Relaxed structures: amorphous Ni58N18Pd18P6

A learned potential made each cell by melting and quenching, and DFT then relaxed it at 0 K.

A cell of the glass, with its volume free (18 N, 58 Ni, 6 P and 18 Pd atoms), relaxed in r2SCAN:
100
Lattice="10.423 0 0 0 10.423 0 0 0 10.423" pbc="T T T"
Pd 8.543 3.79 0.201
Ni 2.89 8.544 0.254
Ni 7.873 10.028 0.513
Pd 0.898 6.823 0.615
Ni 4.578 6.823 0.75
Pd 7.449 7.375 0.736
N 4.667 8.641 0.68
Ni 4.464 0.032 0.852
Ni 2.927 5.068 1.08
Ni 0.823 10.376 1.405
Ni 7.094 1.96 1.489
Ni 5.613 3.957 1.497
Ni 3.896 2.175 1.617
Ni 0.646 4.215 1.656
Ni 9.655 8.453 1.743
N 2.394 3.401 1.855
N 4.579 5.397 1.903
Ni 9.219 5.885 1.901
N 5.522 1.143 1.977
N 8.046 9.242 2.17
Ni 9.456 2.468 2.287
Ni 4.982 8.517 2.48
N 0.189 1.115 2.642
Ni 6.1 6.094 2.649
Pd 1.833 8.334 2.702
Ni 6.589 10.279 2.756
Ni 9.064 0.092 3.008
Ni 7.564 3.966 2.986
Ni 1.597 2.289 3.063
N 0.177 5.262 3.091
Ni 3.64 3.973 3.216
Ni 3.681 6.497 3.22
Pd 3.366 0.238 3.299
N 7.789 5.843 3.265
Ni 7.754 7.812 3.309
Ni 5.53 2.116 3.528
N 8.846 3.084 3.947
Ni 0.888 0.17 3.962
Ni 1.363 6.191 4.121
P 3.586 8.598 4.237
Ni 7.839 1.669 4.313
Ni 0.122 3.843 4.304
Ni 9.353 5.986 4.263
N 2.95 5.264 4.402
Pd 10.123 8.419 4.423
Pd 5.622 7.577 4.827
N 4.902 3.11 4.876
Ni 7.035 5.407 4.931
Ni 3.344 2.231 4.958
Ni 4.645 4.885 5.214
Pd 7.347 9.736 5.179
Pd 4.745 10.175 5.644
Ni 9.598 0.261 5.731
Ni 8.571 3.655 5.729
Ni 2.165 4.277 5.691
Pd 1.002 1.946 5.766
Pd 1.995 9.525 5.87
Pd 3.194 6.976 5.974
Pd 8.197 7.386 6.1
Ni 5.373 2.2 6.346
Ni 0.112 6.355 6.261
N 7.291 4.646 6.62
Ni 7.578 1.433 6.718
P 0.17 4.2 6.721
Ni 10.243 8.736 7.027
Ni 6.046 5.877 7.092
Ni 5.993 8.451 7.156
N 9.2 0.949 7.364
Pd 3.131 1.218 7.367
P 1.724 7.775 7.557
Pd 4.052 4.084 7.653
Ni 8.718 5.149 7.745
Ni 1.786 5.623 7.744
Ni 0.469 0.622 7.936
Ni 6.812 3.409 7.88
Ni 5.737 0.317 8.039
Ni 9.446 2.708 7.957
Ni 8.125 9.863 8.024
Ni 1.542 3.081 8.056
Pd 3.531 9.037 8.156
N 5.834 7.159 8.423
N 9.243 8.495 8.528
Ni 7.766 7.353 8.629
Ni 4.102 6.501 8.706
Ni 10.288 6.979 8.661
Ni 4.691 2.14 9.094
Ni 7.647 1.52 9.426
P 2.696 4.78 9.399
N 6.864 10.265 9.402
Ni 0.382 4.601 9.571
Ni 5.762 8.682 9.598
Ni 2.227 0.417 9.719
Pd 6.377 5.334 9.713
Ni 10.091 9.43 9.821
P 6.333 3.063 10.1
P 9.058 5.962 10.127
Pd 10.318 1.794 10.245
N 3.579 1.463 10.338
Ni 2.254 2.879 10.419
N 1.36 9.4 10.401

A cell of the glass, with its volume free (18 N, 58 Ni, 6 P and 18 Pd atoms), relaxed in r2SCAN:
100
Lattice="10.4468 0 0 0 10.4468 0 0 0 10.4468" pbc="T T T"
N 3.442 2.934 0.007
Ni 9.281 10.201 0.148
Pd 1.449 0.216 0.156
Ni 9.867 4.639 0.161
Pd 5.742 1.42 0.276
Ni 8.111 2.368 0.326
N 9.011 6.347 0.365
Ni 5.311 5.81 0.602
Ni 8.232 7.988 0.576
Ni 1.671 5.851 0.783
N 3.523 5.849 0.878
Ni 10.32 2.021 1.159
Ni 7.635 5.548 1.213
Ni 3.444 1.606 1.256
Ni 5.548 8.254 1.32
N 8.825 1.009 1.41
Ni 3.67 4.101 1.371
Ni 7.246 10.071 1.397
Pd 0.507 8.648 1.84
Pd 6.206 3.723 1.96
Pd 3.253 9.524 1.956
Ni 9.789 6.305 2.075
Pd 1.378 3.692 2.526
Ni 7.565 1.685 2.609
Pd 9.039 3.713 2.562
Ni 3.693 6.359 2.599
N 6.306 9.205 2.698
Pd 1.412 0.988 2.838
Ni 5.395 0.397 2.949
Ni 6.103 6.418 2.87
Ni 9.371 10.36 2.851
P 1.289 6.027 3.027
Ni 7.778 8.245 3.123
Pd 4.246 2.665 3.59
Ni 5.004 8.505 3.822
Pd 2.248 7.922 3.902
N 6.525 1.383 4.038
N 4.752 6.673 4.085
Pd 8.01 5.565 4.166
Pd 10.016 7.424 4.347
Ni 0.04 4.861 4.379
Pd 3.317 0.171 4.515
P 2.157 2.475 4.514
N 9.623 0.119 4.639
Ni 6.739 3.158 4.562
Pd 2.809 4.832 4.595
Ni 0.782 9.746 4.674
Ni 8.131 1.11 4.931
Ni 5.43 5.224 4.994
Ni 0.246 1.577 5.281
Ni 8.67 9.223 5.368
Ni 5.723 1 5.636
Ni 8.994 3.315 5.734
Pd 6.596 7.573 5.655
Ni 3.866 7.052 5.766
P 2.504 8.915 6
N 6.233 4.045 6.107
Ni 1.211 6.343 6.136
Ni 4.608 9.357 6.223
Ni 4.595 3.264 6.367
P 9.781 5.342 6.406
Pd 1.204 3.679 6.482
Ni 2.647 1.589 6.557
Ni 7.587 5.133 6.724
Ni 8.852 7.217 6.755
N 9.957 2.231 6.887
Pd 0.363 8.677 6.994
Ni 7.005 9.688 7.048
Ni 9.394 0.507 7.147
N 6.56 0.975 7.284
Ni 6.99 2.805 7.337
Ni 3.176 5.029 7.255
N 4.03 6.564 7.537
N 3.952 2.136 7.677
Ni 5.643 5.783 7.943
Ni 4.944 0.61 8.037
Ni 2.415 7.276 8.013
P 7.038 7.627 7.998
Pd 2.51 9.855 8.12
Ni 9.287 3.849 8.189
Ni 4.815 8.098 8.286
Ni 0.515 1.966 8.466
Ni 0.996 5.323 8.625
Ni 8.791 8.874 8.659
Ni 7.612 0.925 8.811
P 0.15 10.153 8.812
Ni 4.495 3.495 8.914
N 7.982 2.754 9.008
Ni 8.369 6.22 9.037
Ni 3.001 1.669 9.168
N 0.325 3.712 9.294
Ni 7.005 4.199 9.545
N 5.405 4.933 9.51
N 1.656 6.823 9.597
Ni 6.511 9.235 9.603
Ni 10.427 7.351 10.027
N 4.872 8.501 10.097
Ni 4.054 10.07 10.126
Ni 1.657 3.342 10.408
Ni 3.3 7.511 10.419

A cell of the glass, with its volume free (18 N, 58 Ni, 6 P and 18 Pd atoms), relaxed in r2SCAN:
100
Lattice="10.4451 0 0 0 10.4451 0 0 0 10.4451" pbc="T T T"
N 6.003 4.782 0.011
Pd 0.478 0.366 0.204
Ni 5.545 6.588 0.203
Ni 7.754 5.283 0.342
N 9.568 5.164 0.524
N 2.544 3.963 0.577
Pd 4.893 1.326 0.66
Ni 0.909 4.708 0.667
Ni 7.652 7.706 0.85
N 5.861 8.351 0.763
Ni 1.945 2.265 1.043
Ni 0.319 8.24 1.035
P 7.203 1.204 1.198
Pd 9.71 2.559 1.325
N 9.025 8.642 1.46
Pd 2.458 6.583 1.673
Pd 2.691 9.541 1.838
Ni 6.493 9.674 1.923
Ni 8.999 10.414 1.862
Ni 3.659 3.557 2.045
Pd 7.15 3.344 2.144
Ni 4.703 7.898 2.164
Ni 9.365 5.115 2.312
P 3.354 1.273 2.488
Pd 6.574 6 2.591
Pd 0.962 0.877 2.933
Ni 9.357 7.601 2.949
P 1.186 8.047 2.994
Pd 0.926 3.773 3.173
Ni 7.356 0.941 3.437
Ni 5.219 2.166 3.389
P 5.192 4.373 3.392
Ni 4.784 10.226 3.663
Ni 3.132 5.054 3.833
Ni 8.995 3.016 3.89
N 4.578 8.398 3.896
P 9.453 0.824 4.009
Ni 0.68 6.14 4.026
Ni 6.406 8.228 3.984
Ni 2.949 7.513 4.203
Pd 2.91 2.452 4.429
Ni 8.268 5.653 4.419
N 8.119 7.511 4.426
Ni 8.456 9.353 4.457
Ni 0.41 9.319 4.587
N 5.928 1.005 4.703
Pd 5.182 6.116 5.028
Pd 2.618 10.308 5.03
N 2.158 5.978 5.074
N 8.127 3.963 5.178
Ni 6.988 2.45 5.371
Ni 4.871 3.639 5.439
Pd 0.443 2.128 5.52
Ni 9.657 7.316 5.59
Ni 4.617 8.692 5.74
Ni 6.629 10.122 5.718
Ni 1.844 4.374 5.817
Ni 9.814 4.431 5.881
Ni 8.789 0.872 6.027
Ni 4.729 1.152 6.057
Ni 7.179 7.469 6.114
N 0.048 8.773 6.326
Ni 6.977 4.747 6.394
Ni 2.738 6.726 6.637
Ni 0.67 10.362 6.892
Pd 2.586 1.924 7.086
Ni 8.823 9.125 7.093
N 3.789 8.05 7.17
Ni 8.545 2.956 7.434
Ni 2.957 9.621 7.413
N 6.875 6.286 7.473
Pd 3.885 4.496 7.558
Ni 8.809 5.973 7.629
Ni 5.105 6.956 7.63
Ni 5.951 2.713 7.665
N 9.699 4.404 7.727
Ni 0.53 7.895 7.815
Ni 7.262 0.522 7.893
Pd 1.017 5.308 8.068
Ni 4.837 0.467 8.506
Pd 0.212 1.815 8.454
N 7.441 2.171 8.618
N 7.775 9.344 8.566
Ni 6.234 5.12 8.705
P 4.1 2.515 8.796
Ni 7.33 7.579 8.759
N 3.445 9.849 9.138
Ni 2.13 3.389 9.311
Pd 3.121 6.545 9.391
Ni 2.622 0.97 9.511
Ni 9.486 4.001 9.504
N 0.374 8.116 9.604
Ni 2.014 8.848 9.712
Ni 9.203 9.08 9.721
Ni 9.87 6.566 9.848
Ni 8.501 1.32 9.896
Ni 6.735 3.093 10.048
Ni 6.746 9.801 10.001
Ni 4.248 4.274 10.257
Ni 4.419 8.95 10.322

A cell of the glass, with its volume free (18 N, 58 Ni, 6 P and 18 Pd atoms), relaxed in r2SCAN:
100
Lattice="10.4479 0 0 0 10.4479 0 0 0 10.4479" pbc="T T T"
Ni 5.547 1.366 0.012
N 7.003 2.585 0.214
Ni 7.767 7.625 0.152
Pd 3.118 10.433 0.271
N 6.356 10.236 0.59
Ni 8.173 3.994 0.661
P 3.549 2.182 0.872
Ni 2.471 4.173 0.973
P 0.076 0.377 1.115
N 0.859 5.123 1.121
Ni 9.698 6.249 1.148
Pd 1.01 8.558 1.179
Ni 5.827 3.413 1.43
Ni 3.587 7.78 1.638
Ni 7.849 10.053 1.697
Pd 6.959 6.036 1.86
Ni 5.165 10.289 1.93
N 9.055 3.465 2.197
P 8.479 7.894 2.188
Pd 4.381 5.416 2.276
Pd 1.649 1.529 2.355
Ni 0.283 3.979 2.47
Ni 1.658 6.096 2.492
Ni 9.351 1.759 2.71
N 2.1 7.82 2.735
N 4.542 8.873 2.814
Ni 4.25 1.95 2.997
Ni 9.95 9.668 2.953
N 5.976 2.685 3.12
Ni 2.781 9.54 3.102
Ni 7.56 3.65 3.197
N 8.481 0.248 3.444
Ni 2.634 3.88 3.476
Ni 5.486 7.582 3.604
Ni 6.825 1.149 3.673
Pd 9.714 6.778 3.746
Ni 7.598 9.114 4.07
Ni 5.192 3.903 4.257
Ni 7.206 5.844 4.356
Ni 4.748 10.042 4.362
Ni 1.733 7.652 4.493
N 3.646 2.974 4.622
Ni 1.254 0.028 4.692
Pd 0.659 2.56 4.687
Ni 1.152 5.208 4.822
Pd 3.782 6.065 4.839
N 6.817 7.543 4.82
N 8.034 4.323 4.865
N 2.983 10.058 4.94
N 6.342 0.018 5.082
Ni 9.299 0.516 5.079
Ni 10.186 8.767 5.44
Ni 8.586 2.759 5.546
Ni 3.348 1.392 5.556
Ni 9.24 5.186 5.921
Ni 8.231 7.592 5.967
Ni 3.398 8.636 6.024
Pd 6.102 1.758 6.124
Ni 3.033 3.906 6.052
Ni 6.694 4.3 6.133
P 0.267 6.757 6.078
Ni 5.857 6.776 6.176
Ni 6.989 9.656 6.495
P 10.204 2.066 6.849
Ni 0.743 3.984 6.822
Ni 0.434 0.083 6.912
Ni 2.346 6.331 6.916
N 3.391 1.014 7.396
N 5.792 3.401 7.414
Ni 1.859 1.979 7.605
Ni 0.939 8.221 7.592
Ni 9.118 9.106 7.637
Pd 8.28 1.1 7.675
Ni 4.784 4.981 7.667
Ni 7.787 5.913 7.713
N 2.78 8.049 7.71
Ni 4.237 2.544 7.819
N 5.989 6.392 8.044
Ni 4.469 7.477 8.04
Ni 2.626 9.985 7.993
Ni 0.047 5.859 8.109
Pd 8.988 3.649 8.198
Pd 5.174 10.44 8.163
Ni 6.866 8.05 8.296
Pd 2.37 4.398 8.66
Ni 6.591 3.119 9.006
N 8.401 8.589 9.165
Pd 0.456 10.137 9.415
Ni 9.973 7.708 9.542
Ni 2.568 8.154 9.539
P 8.781 5.679 9.643
Ni 7.435 10.058 9.603
Ni 6.471 5.634 9.731
Ni 4.394 3.641 9.993
Pd 1.426 2.139 10.119
Ni 0.03 4.282 10.145
Pd 4.001 6.111 10.191
Ni 1.43 6.289 10.269
Pd 5.231 8.636 10.313
Pd 8.894 1.582 10.433

A cell of the glass, with its volume free (18 N, 58 Ni, 6 P and 18 Pd atoms), relaxed in r2SCAN:
100
Lattice="10.4159 0 0 0 10.4159 0 0 0 10.4159" pbc="T T T"
Ni 2.186 9.798 0.174
Pd 7.908 1.133 0.595
N 0.431 4.323 0.786
Ni 4.908 3.841 0.942
Pd 5.54 7.895 1.141
Pd 0.313 1.016 1.158
P 6.986 3.25 1.283
N 3.151 4.302 1.298
Pd 8.825 9.019 1.279
Ni 4.363 10.238 1.364
Pd 3.079 2.083 1.494
Pd 9.271 3.446 1.711
Pd 0.928 8.267 1.727
Pd 9.376 6.315 1.866
Pd 6.668 5.54 1.993
Ni 3.932 5.757 2.038
Ni 1.542 4.041 2.146
Ni 5.884 1.661 2.233
Ni 6.76 9.854 2.281
Ni 3.353 8.027 2.376
Pd 2.207 10.321 2.989
Pd 1.646 6.248 3.274
Ni 10.118 9.897 3.282
P 4.119 1.083 3.388
Ni 8.224 1.215 3.386
Ni 7.168 3.541 3.546
Pd 0.435 2.151 3.562
Ni 7.926 7.458 3.641
N 6.56 8.706 3.637
Ni 4.826 9.409 3.638
Pd 4.449 3.506 3.669
Ni 5.47 7.161 3.701
Ni 9.964 4.605 3.861
N 9.296 6.309 3.944
Ni 10.312 7.763 4.316
N 9.138 0.15 4.524
P 5.954 5.196 4.502
Ni 5.919 1.089 4.595
Ni 3.681 5.829 4.559
Ni 2.616 8.352 4.579
Ni 2.594 1.91 4.708
N 7.308 2.232 4.855
Ni 7.623 9.521 4.929
Ni 8.991 2.754 5.235
Ni 1.743 4.358 5.183
N 1.094 8.364 5.535
Ni 1.188 10.209 5.525
N 10.287 4.052 5.612
Pd 3.877 10.323 5.744
Ni 6.862 6.845 5.769
Ni 9.651 5.816 5.895
Ni 6.662 3.619 6.006
Ni 4.492 7.794 5.951
Ni 4.418 2.641 6.337
N 2.58 2.736 6.321
N 3.026 5.437 6.259
Ni 1.849 6.806 6.289
Ni 9.375 0.099 6.383
Ni 0.677 2.54 6.4
Ni 4.915 5.308 6.496
Ni 7.167 1.3 6.626
Ni 5.952 9.436 6.765
N 8.302 6.497 6.918
N 7.687 9.906 6.862
Ni 0.023 8.111 6.999
N 0.604 0.783 7.075
Ni 2.472 1.176 7.37
N 5.937 2.531 7.474
Pd 9.024 3.761 7.56
Ni 2.615 4.137 7.57
Ni 8.039 8.178 7.646
Ni 7.012 5.538 7.825
Ni 5.038 0.982 8.024
Ni 3.47 6.421 8.031
Pd 3.585 9.184 8.232
N 5.228 5.752 8.337
Ni 9.856 1.469 8.445
Ni 9.386 6.189 8.406
Ni 0.937 9.919 8.422
Ni 5.664 7.636 8.463
P 1.694 7.727 8.507
Ni 5.246 3.851 8.599
Ni 7.927 10.342 8.695
Ni 7.262 2.341 8.768
N 1.992 3.434 9.146
N 6.991 8.653 9.207
Ni 0.225 3.596 9.579
Ni 1.888 1.714 9.653
Ni 10.297 8.128 9.685
P 3.76 0.584 9.774
Ni 3.037 4.687 9.93
Ni 5.855 9.843 9.91
Pd 7.896 4.481 10
P 9.768 10.266 9.951
Ni 5.39 5.842 10.116
Ni 7.731 7.262 10.124
N 9.452 6.553 10.203
Ni 5.461 1.806 10.303
Ni 0.788 5.906 10.373
Pd 3.063 7.31 10.399

A cell of the glass, with its volume free (18 N, 58 Ni, 6 P and 18 Pd atoms), relaxed in r2SCAN:
100
Lattice="10.4201 0 0 0 10.4201 0 0 0 10.4201" pbc="T T T"
N 5.075 5.968 0.073
Ni 3.794 0.564 0.155
N 6.633 2.7 0.246
Ni 4.896 7.737 0.599
N 8.246 8.416 0.741
N 3.961 9.294 0.667
Ni 2.341 2.321 0.82
Ni 7.938 5.316 1.136
Ni 10.037 8.701 1.15
N 0.613 2.422 1.417
Pd 4.897 2.525 1.507
Ni 7.616 2.104 1.653
Ni 9.593 3.529 1.66
P 3.239 4.126 1.66
N 9.719 5.346 1.651
Pd 2.365 8.463 1.7
Ni 5.415 9.878 1.689
Ni 7.918 9.994 1.739
Ni 0.595 6.55 1.796
Ni 5.057 5.468 1.936
Ni 7.032 7.629 1.861
Ni 10.007 1.057 1.982
N 6.77 5.921 2.466
N 9.578 9.784 2.624
Pd 3.135 0.732 2.779
Ni 1.383 3.428 2.787
Pd 2.789 5.602 3.306
Pd 4.596 7.723 3.293
Ni 0.841 9.754 3.329
Ni 6.422 1.091 3.371
N 7.158 2.764 3.363
Ni 7.514 4.549 3.518
Ni 10.098 5.051 3.619
Pd 9.12 7.798 3.553
Ni 3.555 3.121 3.747
Ni 6.852 9.178 3.769
P 4.9 10.007 3.807
Ni 8.901 2.619 3.893
Ni 8.911 0.125 4.208
Pd 1.243 7.444 4.235
Ni 0.655 1.635 4.252
Ni 6.812 6.711 4.298
N 8.568 5.897 4.423
N 0.136 3.385 4.487
N 1.261 0.083 4.937
N 4.817 3.123 5.006
Pd 2.995 9.435 4.976
Ni 4.915 4.91 5.082
Ni 4.593 1.204 5.238
Ni 6.6 2.935 5.183
Ni 1.671 4.005 5.338
Ni 3.483 6.905 5.435
Ni 6.941 0.539 5.661
Ni 9.784 6.737 5.827
Ni 8.206 8.786 5.766
Ni 5.495 8.887 5.798
Ni 8.102 4.821 5.929
N 6.844 7.563 5.957
Ni 2.065 1.239 6.117
P 1.487 6.082 6.093
Ni 0.333 9.453 6.103
Ni 9.916 2.708 6.182
P 8.945 0.421 6.473
Ni 3.967 3.001 6.629
Ni 5.46 6.617 6.8
N 4.169 7.981 6.801
N 3.684 1.232 6.943
N 8.871 5.953 7.176
Pd 3.197 5.211 7.393
Ni 2.425 7.764 7.438
Pd 7.732 2.212 7.567
Pd 5.957 4.325 7.619
Ni 7.745 7.306 7.616
Ni 5.254 0.763 7.675
Ni 0.159 5.481 7.809
Ni 7.373 9.887 7.786
Ni 0.13 0.91 7.876
Pd 1.553 3.146 7.873
P 9.695 3.393 8.313
Ni 5.106 8.593 8.28
P 1.402 9.491 8.277
Ni 2.717 0.806 8.442
Pd 9.641 8.846 8.383
Ni 8.219 5.089 8.617
N 5.984 10.066 8.942
Pd 4.03 2.916 9.238
Ni 6.288 6.534 9.302
Ni 3.72 6.445 9.413
Ni 3.085 8.823 9.572
Pd 1.027 7.253 9.698
Pd 8.804 0.645 9.934
Ni 6.202 1.073 10.032
Ni 0.272 2.524 10.031
Ni 8.245 3.185 10.016
Ni 8.636 7.107 10.011
Ni 6.963 8.918 9.99
Pd 2.123 4.708 10.121
Ni 5.996 4.357 10.289
Ni 10.04 5.109 10.269
Pd 1.127 0.046 10.396
